Relaxed crystal structures

AgMgInSe3 (Cm), relaxed in r2SCAN+rVV10:
{"group": "Cm", "cell": {"a": 14.105, "b": 4.231, "c": 6.042, "beta": 115.62}, "sites": [["Ag", "2a", 0, 0, 0], ["Mg", "2a", 0.3367, 0, 0.3397], ["In", "2a", 0.6652, 0, 0.652], ["Se", "2a", 0.1716, 0, 0.9194], ["Se", "2a", 0.4973, 0, 0.2547], ["Se", "2a", 0.8312, 0, 0.5721]]}

CuHg2InSe4 (I-42m), relaxed in r2SCAN+rVV10:
{"group": "I-42m", "cell": {"a": 5.92, "c": 12.099}, "sites": [["Cu", "2a", 0, 0, 0], ["Hg", "4d", 0, 0.5, 0.25], ["In", "2b", 0, 0, 0.5], ["Se", "8i", 0.2347, 0.2347, 0.1143]]}
